Relaxed surfaces of K3MoN3 (Cmcm)

Miller indices refer to the conventional cell with roughly a = 12.0 Å, b = 7.1 Å, c = 6.4 Å. A slab's termination, or an adsorbate's site, needn't be the most stable one. Unless it was free, the lattice is the bulk crystal's, which may come from another functional.

A (110) slab (12 K, 4 Mo and 12 N atoms), relaxed in r2SCAN:
28
Lattice="6.4589 0 0 0 6.9994 0 0 0 26.8097" pbc="T T F"
N 1.615 6.627 7.878
K 4.844 0.729 8.107
K 0.08 4.472 8.89
K 3.15 4.472 8.89
N 1.615 2.287 9.315
Mo 1.615 0.465 9.439
N 3.255 6.887 10.343
N 6.433 6.887 10.343
N 4.844 4.49 11.321
Mo 4.844 6.302 11.276
K 3.236 2.315 11.784
K 6.452 2.315 11.784
K 1.615 5.62 12.575
N 4.844 6.993 12.949
N 1.615 3.125 13.861
K 4.844 4.498 14.235
K 0.007 0.803 15.026
K 3.223 0.803 15.026
Mo 1.615 3.816 15.534
N 1.615 5.628 15.488
N 0.026 3.231 16.466
N 3.204 3.231 16.466
Mo 4.844 2.654 17.371
N 4.844 0.831 17.495
K 3.309 5.647 17.92
K 6.379 5.647 17.92
K 1.615 2.39 18.703
N 4.844 3.491 18.932

A (110) slab (12 K, 4 Mo and 12 N atoms), relaxed in r2SCAN:
28
Lattice="6.4589 0 0 0 6.9994 0 0 0 29.4946" pbc="T T F"
K 1.615 5.103 7.856
N 1.615 2.998 9.259
K 0.013 1.034 10.324
K 3.217 1.034 10.324
N 1.615 5.741 10.416
Mo 1.615 3.945 10.792
N 0.043 3.443 11.79
N 3.186 3.443 11.79
Mo 4.844 2.903 12.642
N 4.844 1.093 12.694
K 3.237 5.888 13.096
K 6.451 5.888 13.096
K 1.615 2.226 13.942
N 4.844 3.589 14.314
N 1.615 6.682 15.181
K 4.844 1.045 15.553
K 0.008 4.383 16.399
K 3.222 4.383 16.399
N 1.615 2.178 16.8
Mo 1.615 0.368 16.853
N 3.273 6.828 17.705
N 6.416 6.828 17.705
Mo 4.844 6.326 18.703
N 4.844 4.529 19.079
K 3.242 2.237 19.171
K 6.446 2.237 19.171
N 4.844 0.273 20.235
K 4.844 5.167 21.639

A (100) slab (12 K, 4 Mo and 12 N atoms), relaxed in r2SCAN:
28
Lattice="6.4589 0 0 0 7.0752 0 0 0 27.2675" pbc="T T F"
K 0 0 8.012
K 3.229 0 8.012
N 1.615 1.869 9.049
N 4.844 5.206 9.049
K 4.844 2.639 10.293
K 1.615 4.436 10.293
N 0 0 10.716
N 3.229 0 10.716
Mo 1.615 1.062 10.663
Mo 4.844 6.013 10.663
N 1.615 2.258 12.008
N 4.844 4.817 12.008
K 0 0 13.534
K 3.229 0 13.534
K 0 3.538 13.734
K 3.229 3.538 13.734
N 4.844 1.28 15.26
N 1.615 5.795 15.26
Mo 4.844 2.476 16.605
N 0 3.538 16.551
N 3.229 3.538 16.551
Mo 1.615 4.599 16.605
K 1.615 0.898 16.974
K 4.844 6.177 16.974
N 4.844 1.669 18.219
N 1.615 5.407 18.219
K 0 3.538 19.256
K 3.229 3.538 19.256

A (111) slab (36 K, 12 Mo and 36 N atoms), relaxed in r2SCAN:
84
Lattice="9.5241 0 0 4.4922 13.0632 0 0 0 28.8702" pbc="T T F"
N 2.188 0.771 8
K 4.831 11.665 8.443
K 9.829 2.572 8.482
K 7.363 5.033 8.516
K 10.396 12.956 8.588
K 3.567 6.28 8.702
K 7.26 9.305 8.698
N 7.166 2.44 9.264
N 4.675 8.976 9.276
N 10.25 5.265 9.473
Mo 9.966 7.015 9.642
Mo 2.831 0.475 9.658
N 7.748 11.741 9.77
N 4.408 1.576 10.174
N 5.264 4.53 10.232
N 11.45 8.017 10.23
N 12.301 11.024 10.255
Mo 5.829 2.805 10.42
N 8.434 7.349 10.502
Mo 3.38 9.334 10.463
N 1.433 0.888 10.784
K 2.524 3.633 10.862
K 9.607 10.193 10.956
K 8.239 0.553 11.138
K 5.749 7.058 11.174
K 8.613 4.558 11.717
K 6.045 11.253 11.89
N 6.571 2.586 12.236
N 4.093 9.124 12.251
K 4.578 0.361 12.735
K 11.66 6.934 12.839
K 4.726 4.424 13.218
K 8.075 7.969 13.296
K 11.79 10.989 13.273
K 1.005 1.467 13.383
N 2.008 4.251 13.631
N 9.096 10.723 13.667
Mo 7.227 2.242 13.999
Mo 4.784 8.732 14.03
N 7.801 0.526 14.114
N 5.29 6.994 14.085
N 8.72 3.424 14.418
N 6.285 9.857 14.452
Mo 10.221 4.549 14.84
N 9.715 6.287 14.786
N 7.204 12.754 14.756
Mo 7.778 11.039 14.871
N 5.909 2.557 15.203
N 3.472 9.03 15.239
K 4.476 11.813 15.487
K 3.215 2.292 15.597
K 6.93 5.312 15.574
K 10.279 8.857 15.652
K 3.345 6.347 16.031
K 10.426 12.919 16.135
N 10.911 4.157 16.619
N 8.434 10.695 16.635
K 8.96 2.027 16.98
K 6.392 8.723 17.153
K 9.256 6.222 17.697
K 6.766 12.728 17.732
K 5.398 3.088 17.915
K 12.481 9.648 18.009
N 13.572 12.393 18.087
Mo 2.101 3.947 18.407
N 6.571 5.931 18.368
Mo 9.176 10.476 18.451
N 2.704 2.257 18.615
N 3.555 5.264 18.64
N 9.74 8.75 18.638
N 10.596 11.705 18.696
N 7.256 1.54 19.1
Mo 5.038 6.265 19.228
Mo 12.174 12.806 19.212
N 4.755 8.015 19.398
N 10.33 4.304 19.594
N 7.839 10.84 19.606
K 7.745 3.975 20.173
K 11.438 7 20.168
K 4.608 0.325 20.282
K 0.65 1.616 20.427
K 7.641 8.248 20.355
K 5.176 10.709 20.388
N 12.817 12.51 20.87

A (011) slab (30 K, 10 Mo and 30 N atoms), relaxed in r2SCAN:
70
Lattice="9.58 0 0 0 12.0793 0 0 0 28.8329" pbc="T T F"
K 8.654 0 8.117
Mo 2.384 0 9.258
K 8.942 3.379 9.395
K 8.942 8.7 9.395
N 6.863 1.475 9.515
K 4.227 2.83 9.462
K 4.227 9.249 9.462
N 6.863 10.604 9.515
N 1.455 1.459 9.671
N 1.455 10.621 9.671
N 9.207 6.04 9.784
N 4.158 0 9.903
Mo 6.114 0 10.218
K 6.365 6.04 10.5
K 9.374 0 11.535
Mo 9.448 6.04 11.585
N 4.37 4.537 11.765
N 4.37 7.543 11.765
K 1.71 3.217 11.87
K 1.71 8.862 11.87
N 6.48 0 12.111
K 6.474 2.808 12.069
K 6.474 9.271 12.069
N 8.619 4.516 12.22
N 1.753 6.04 12.181
N 8.619 7.563 12.22
Mo 3.625 6.04 12.48
K 3.626 0 12.676
K 6.848 6.04 13.941
Mo 6.817 0 14.022
N 1.773 1.478 14.096
N 1.773 10.601 14.096
N 8.709 0 14.416
K 8.709 2.856 14.416
K 3.919 3.229 14.416
N 3.919 6.04 14.416
K 3.919 8.85 14.416
K 8.709 9.224 14.416
N 6.066 1.478 14.737
N 6.066 10.601 14.737
Mo 1.022 0 14.811
K 0.991 6.04 14.892
K 4.212 0 16.157
Mo 4.214 6.04 16.353
N 8.8 4.516 16.613
N 8.8 7.563 16.613
N 1.359 0 16.721
N 6.085 6.04 16.652
K 1.365 2.808 16.764
K 1.365 9.271 16.764
K 6.129 3.217 16.963
K 6.129 8.862 16.963
N 3.469 4.537 17.067
N 3.469 7.543 17.067
Mo 7.971 6.04 17.248
K 8.045 0 17.298
K 1.474 6.04 18.333
Mo 1.725 0 18.615
N 3.68 0 18.93
N 8.212 6.04 19.049
N 6.384 1.459 19.162
N 6.384 10.621 19.162
N 0.976 1.475 19.318
N 0.976 10.604 19.318
K 3.612 2.83 19.371
K 8.477 3.379 19.438
K 8.477 8.7 19.438
K 3.612 9.249 19.371
Mo 5.455 0 19.575
K 8.764 0 20.716
